Relaxed structures from a DFT study of SiHCl3 adsorbed on Si0.5Ge0.5(100)-(2×1), with one Cl on each dimer atom

They can include metastable forms and reference structures, such as a clean host or a free molecule. Learned potentials proposed many of the starting structures, and made any amorphous part.

A slab (Cl11Ge28H17Si29), relaxed in r2SCAN+rVV10 with the first 32 atoms held:
85
Lattice="11.0667 0 0 0 11.0667 0 0 0 32" pbc="T T F"
H 3.596 0.844 5.008
H 9.13 0.837 5.006
H 4.705 1.918 5.013
H 10.255 1.961 5.027
H 0.814 3.579 5.035
H 6.37 3.603 5.013
H 1.926 4.693 5.019
H 7.489 4.716 5.039
H 9.122 6.337 5.039
H 3.593 6.367 5
H 4.722 7.495 5.027
H 10.248 7.492 5.04
H 0.82 9.111 5.042
H 6.348 9.117 5.04
H 1.931 10.231 5.012
H 7.464 10.232 5.009
Ge 2.767 0 5.954
Ge 8.3 0 5.954
Si 0 2.767 5.954
Ge 5.533 2.767 5.954
Ge 2.767 5.533 5.954
Si 8.3 5.533 5.954
Si 0 8.3 5.954
Si 5.533 8.3 5.954
Si 1.383 1.383 7.337
Ge 6.917 1.383 7.337
Si 4.15 4.15 7.337
Ge 9.683 4.15 7.337
Si 1.383 6.917 7.337
Si 6.917 6.917 7.337
Ge 4.15 9.683 7.337
Ge 9.683 9.683 7.337
Si 2.725 2.805 8.668
Si 0.047 5.514 8.697
Ge 5.536 5.533 8.717
Ge 2.752 8.28 8.735
Si 8.259 8.301 8.682
Si 5.546 11.048 8.709
Ge 0.001 0.043 8.757
Ge 8.331 2.742 8.779
Ge 4.115 1.383 9.986
Ge 9.66 6.897 9.988
Si 1.366 4.127 10.12
Si 6.936 4.162 10.059
Si 1.4 9.701 10.06
Si 9.714 1.4 10.216
Ge 4.162 6.923 10.209
Ge 6.904 9.665 10.157
Ge 5.538 2.774 11.368
Si 8.279 5.538 11.371
Ge 11.054 8.321 11.368
Si 2.771 11.056 11.374
Si 0.034 2.767 11.563
Ge 2.728 5.492 11.592
Si 5.537 8.307 11.629
Ge 8.337 11.061 11.614
Si 1.437 1.299 12.819
Si 6.969 6.843 12.842
Si 4.105 9.77 12.848
Ge 6.833 1.416 12.928
Ge 4.22 4.099 12.933
Ge 9.651 4.228 12.859
Ge 1.295 6.965 12.923
Si 9.772 9.629 12.897
Si 5.015 0.447 14.13
Ge 3.27 2.183 14.112
Ge 7.761 3.325 14.135
Si 6.039 5.094 14.125
Si 10.547 6.032 14.147
Ge 8.809 7.778 14.085
Ge 2.249 8.883 14.096
Si 0.481 10.614 14.075
Cl 11.042 0.104 15.982
Cl 5.553 5.623 16.04
Cl 2.716 2.688 16.14
Cl 11.008 5.506 16.069
Cl 8.197 8.324 16.091
Cl 2.771 8.407 16.142
Cl 5.497 11.008 16.052
Cl 8.274 2.844 16.178
H 11.025 8.356 17.358
Si 10.735 8.431 18.789
Cl 9.572 10.054 19.175
Cl 9.758 6.751 19.381
Cl 1.416 8.599 19.809

A slab (Cl11Ge28H17Si29), relaxed in r2SCAN+rVV10 with the first 32 atoms held:
85
Lattice="11.0667 0 0 0 11.0667 0 0 0 32" pbc="T T F"
H 3.596 0.844 5.008
H 9.13 0.837 5.006
H 4.705 1.918 5.013
H 10.255 1.961 5.027
H 0.814 3.579 5.035
H 6.37 3.603 5.013
H 1.926 4.693 5.019
H 7.489 4.716 5.039
H 9.122 6.337 5.039
H 3.593 6.367 5
H 4.722 7.495 5.027
H 10.248 7.492 5.04
H 0.82 9.111 5.042
H 6.348 9.117 5.04
H 1.931 10.231 5.012
H 7.464 10.232 5.009
Ge 2.767 0 5.954
Ge 8.3 0 5.954
Si 0 2.767 5.954
Ge 5.533 2.767 5.954
Ge 2.767 5.533 5.954
Si 8.3 5.533 5.954
Si 0 8.3 5.954
Si 5.533 8.3 5.954
Si 1.383 1.383 7.337
Ge 6.917 1.383 7.337
Si 4.15 4.15 7.337
Ge 9.683 4.15 7.337
Si 1.383 6.917 7.337
Si 6.917 6.917 7.337
Ge 4.15 9.683 7.337
Ge 9.683 9.683 7.337
Si 2.725 2.805 8.667
Si 0.047 5.514 8.697
Ge 5.536 5.533 8.716
Ge 2.752 8.28 8.735
Si 8.259 8.301 8.682
Si 5.547 11.048 8.709
Ge 0.002 0.043 8.757
Ge 8.331 2.742 8.778
Ge 4.115 1.383 9.984
Ge 9.661 6.898 9.987
Si 1.366 4.127 10.119
Si 6.937 4.162 10.058
Si 1.4 9.701 10.059
Si 9.715 1.4 10.215
Ge 4.163 6.923 10.208
Ge 6.905 9.665 10.156
Ge 5.538 2.774 11.366
Si 8.28 5.539 11.37
Ge 11.054 8.322 11.367
Si 2.772 11.057 11.372
Si 0.034 2.767 11.562
Ge 2.729 5.492 11.59
Si 5.537 8.307 11.628
Ge 8.337 11.061 11.613
Si 1.437 1.299 12.817
Si 6.969 6.844 12.841
Si 4.105 9.77 12.845
Ge 6.833 1.417 12.925
Ge 4.22 4.099 12.931
Ge 9.652 4.228 12.858
Ge 1.296 6.965 12.92
Si 9.772 9.63 12.896
Si 5.016 0.447 14.128
Ge 3.27 2.184 14.11
Ge 7.761 3.326 14.132
Si 6.038 5.095 14.123
Si 10.548 6.033 14.145
Ge 8.809 7.777 14.084
Ge 2.25 8.883 14.092
Si 0.482 10.614 14.072
Cl 11.047 0.111 15.978
Cl 5.552 5.625 16.037
Cl 5.499 11.008 16.048
Cl 2.718 2.688 16.137
Cl 11.01 5.514 16.068
Cl 8.202 8.316 16.092
Cl 2.779 8.406 16.134
Cl 8.274 2.844 16.174
H 11.019 8.402 17.341
Si 10.768 8.494 18.778
Cl 9.496 10.034 19.158
Cl 9.944 6.759 19.437
Cl 1.46 8.823 19.739

A slab (Cl11Ge28H17Si29), relaxed in r2SCAN+rVV10 with the first 32 atoms held:
85
Lattice="11.0667 0 0 0 11.0667 0 0 0 32" pbc="T T F"
H 3.596 0.844 5.008
H 9.13 0.837 5.006
H 4.705 1.918 5.013
H 10.255 1.961 5.027
H 0.814 3.579 5.035
H 6.37 3.603 5.013
H 1.926 4.693 5.019
H 7.489 4.716 5.039
H 9.122 6.337 5.039
H 3.593 6.367 5
H 4.722 7.495 5.027
H 10.248 7.492 5.04
H 0.82 9.111 5.042
H 6.348 9.117 5.04
H 1.931 10.231 5.012
H 7.464 10.232 5.009
Ge 2.767 0 5.954
Ge 8.3 0 5.954
Si 0 2.767 5.954
Ge 5.533 2.767 5.954
Ge 2.767 5.533 5.954
Si 8.3 5.533 5.954
Si 0 8.3 5.954
Si 5.533 8.3 5.954
Si 1.383 1.383 7.337
Ge 6.917 1.383 7.337
Si 4.15 4.15 7.337
Ge 9.683 4.15 7.337
Si 1.383 6.917 7.337
Si 6.917 6.917 7.337
Ge 4.15 9.683 7.337
Ge 9.683 9.683 7.337
Si 2.725 2.804 8.668
Si 0.047 5.514 8.697
Ge 5.537 5.533 8.717
Ge 2.753 8.28 8.735
Si 8.258 8.302 8.682
Si 5.546 11.048 8.71
Ge 0.001 0.044 8.757
Ge 8.33 2.743 8.78
Ge 4.114 1.383 9.987
Ge 9.661 6.898 9.986
Si 1.366 4.126 10.12
Si 6.937 4.163 10.062
Si 1.399 9.7 10.057
Si 9.713 1.4 10.216
Ge 4.163 6.923 10.209
Ge 6.904 9.665 10.156
Ge 5.537 2.774 11.37
Si 8.282 5.542 11.372
Ge 11.054 8.321 11.365
Si 2.768 11.054 11.371
Si 0.034 2.766 11.563
Ge 2.728 5.492 11.59
Si 5.537 8.308 11.629
Ge 8.337 11.061 11.615
Si 1.432 1.293 12.817
Si 6.972 6.848 12.844
Si 4.101 9.768 12.844
Ge 6.832 1.416 12.93
Ge 4.219 4.1 12.934
Ge 9.655 4.231 12.86
Ge 1.295 6.964 12.918
Si 9.773 9.628 12.895
Si 5.011 0.445 14.128
Ge 3.261 2.183 14.106
Ge 7.765 3.327 14.131
Si 6.041 5.098 14.12
Ge 8.814 7.78 14.09
Ge 2.248 8.879 14.095
Si 0.48 10.608 14.08
Si 10.55 6.036 14.15
Cl 11.049 0.064 15.995
Cl 5.555 5.65 16.032
Cl 5.494 10.974 16.042
Cl 2.638 2.699 16.114
Cl 11.014 5.544 16.078
Cl 8.259 8.317 16.109
Cl 2.756 8.393 16.139
Cl 8.303 2.854 16.172
H 5.47 2.786 17.331
Si 5.184 2.845 18.764
Cl 4.033 4.471 19.169
Cl 4.196 1.165 19.336
Cl 6.934 2.985 19.783
